Relaxed structures: In0.375Al0.4375Ga0.1875As/In0.5625Al0.4375As0.0625P0.9375 on InP(001)

Each layer is strained to the substrate's lattice, and an alloy is one quasirandom cell.

Bulk In0.5625Al0.4375As0.0625P0.9375, strained in its (001) plane (7 Al, 1 As, 9 In and 15 P atoms), relaxed in r2SCAN+rVV10:
32
Lattice="8.3226 0 0 0 8.3226 0 0 0 11.009" pbc="T T T"
Al 4.194 4.195 0.636
In 8.287 4.198 0.631
In 8.278 8.286 0.649
Al 4.197 8.292 0.654
P 2.189 0.001 1.949
P 2.183 4.16 1.916
P 6.136 4.273 2.031
P 6.122 8.21 2.063
In 2.138 2.099 3.412
In 6.191 2.091 3.401
In 2.138 6.223 3.408
Al 6.194 6.229 3.403
P 8.21 6.247 4.686
P 8.319 2.071 4.8
P 4.288 6.143 4.834
P 4.173 2.174 4.949
Al 4.241 4.19 6.223
In 8.241 4.193 6.209
In 4.199 8.286 6.25
In 8.279 8.284 6.239
As 2.183 4.275 7.569
P 6.131 4.163 7.695
P 2.085 8.214 7.654
P 6.229 0.002 7.776
In 2.135 2.062 9.005
Al 6.194 2.093 8.988
Al 6.196 6.233 8.975
Al 2.124 6.27 8.997
P 8.316 6.239 10.13
P 8.209 2.084 10.245
P 4.169 6.252 10.326
P 4.285 2.076 10.44

A superlattice of the two layers (20 Al, 25 As, 5 Ga, 23 In and 23 P atoms), relaxed in r2SCAN:
96
Lattice="8.3226 0 0 0 8.3226 0 0 0 33.7788" pbc="T T T"
In 4.185 4.184 0.823
In 8.295 4.181 0.763
Al 4.185 8.312 0.78
In 8.295 8.304 0.765
As 2.181 8.296 2.209
As 2.063 4.175 2.335
As 6.136 8.314 2.283
As 6.256 4.162 2.406
Ga 2.105 2.04 3.602
Al 2.104 6.271 3.634
Ga 6.214 2.042 3.684
Al 6.214 6.272 3.694
As 0.031 1.975 4.961
As 0.025 6.353 4.96
As 4.125 2.076 5.059
As 4.129 6.241 5.062
Al 0.046 0.001 6.417
In 0.055 4.162 6.425
Al 4.119 4.159 6.427
Al 4.123 8.321 6.419
As 6.246 0.003 7.668
As 6.139 4.161 7.785
As 2.085 8.317 7.857
As 2.197 4.163 7.972
Ga 2.114 2.044 9.292
In 6.214 2.043 9.29
Al 2.112 6.274 9.301
In 6.212 6.282 9.295
As 0.101 2.078 10.696
As 0.102 6.242 10.702
As 4.064 1.967 10.793
As 4.057 6.363 10.801
In 4.124 4.158 12.235
In 0.043 0.004 12.282
Al 4.121 0.009 12.27
In 0.045 4.154 12.279
As 6.132 0.001 13.701
As 2.197 0.005 13.797
As 6.223 4.159 13.789
As 2.108 4.153 13.883
Ga 6.188 2.058 15.112
Al 6.189 6.263 15.1
Ga 2.141 2.058 15.196
Al 2.138 6.261 15.16
As 8.298 2.047 16.412
As 8.311 6.279 16.356
As 4.198 2.073 16.618
As 4.178 6.248 16.568
In 8.293 4.184 17.907
Al 4.186 4.183 17.959
Al 4.181 8.299 17.978
In 8.296 8.301 17.998
P 2.173 4.159 19.234
P 2.197 -0.001 19.3
P 6.146 4.257 19.33
P 6.118 8.222 19.377
In 2.138 2.106 20.746
In 6.193 2.093 20.731
In 2.135 6.214 20.74
Al 6.194 6.224 20.705
P 8.202 6.244 22.003
P 8.318 2.069 22.129
P 4.294 6.139 22.15
P 4.175 2.174 22.277
Al 4.244 4.191 23.543
In 8.237 4.193 23.533
In 4.199 8.281 23.576
In 8.274 8.28 23.563
As 2.183 4.278 24.884
P 6.127 4.163 25.013
P 2.082 8.214 24.982
P 6.23 0.001 25.106
In 2.131 2.072 26.326
Al 6.193 2.1 26.312
Al 6.195 6.227 26.296
Al 2.121 6.265 26.321
P 8.312 6.217 27.452
P 8.205 2.106 27.572
P 4.168 6.246 27.644
P 4.284 2.083 27.762
In 8.268 8.285 28.94
Al 4.191 4.2 28.978
In 8.279 4.203 29.008
Al 4.2 8.29 28.967
P 2.174 -0.001 30.223
P 2.196 4.166 30.28
P 6.109 4.284 30.406
P 6.133 8.204 30.366
In 2.14 2.061 31.722
In 6.183 2.066 31.726
In 2.137 6.266 31.73
Al 6.184 6.262 31.76
P 8.222 6.244 33.023
P 8.321 2.081 33.102
P 4.262 6.343 33.192
P 4.164 1.988 33.271
